Relaxed structures: CsInI2

In CsInI2, every In atom was replaced by Li, Na or K. Each began in the structure of CsInI2, and the atoms and the lattice relaxed within its symmetry.

CsNaI2 (P-3m1), held on the lattice of CsInI2, relaxed in PBE (VASP):
{"group": "P-3m1", "cell": {"a": 5.176, "c": 8.93}, "sites": [["Cs", "1a", 0, 0, 0], ["I", "2d", "1/3", "2/3", 0.2929], ["Na", "1b", 0, 0, 0.5]]}
